Relaxed crystal structures

Cr2TiN3 (Immm), relaxed in PBE:
{"group": "Immm", "cell": {"a": 2.977, "b": 8.765, "c": 4.178}, "sites": [["Ti", "2a", 0, 0, 0], ["Cr", "4g", 0, 0.3244, 0], ["N", "2c", 0.5, 0.5, 0], ["N", "4h", 0, 0.3316, 0.5]]}

Cr2NbN3 (Immm), relaxed in r2SCAN:
{"group": "Immm", "cell": {"a": 3.022, "b": 8.956, "c": 4.248}, "sites": [["Nb", "2a", 0, 0, 0], ["Cr", "4g", 0, 0.3319, 0], ["N", "2c", 0.5, 0.5, 0], ["N", "4h", 0, 0.3218, 0.5]]}
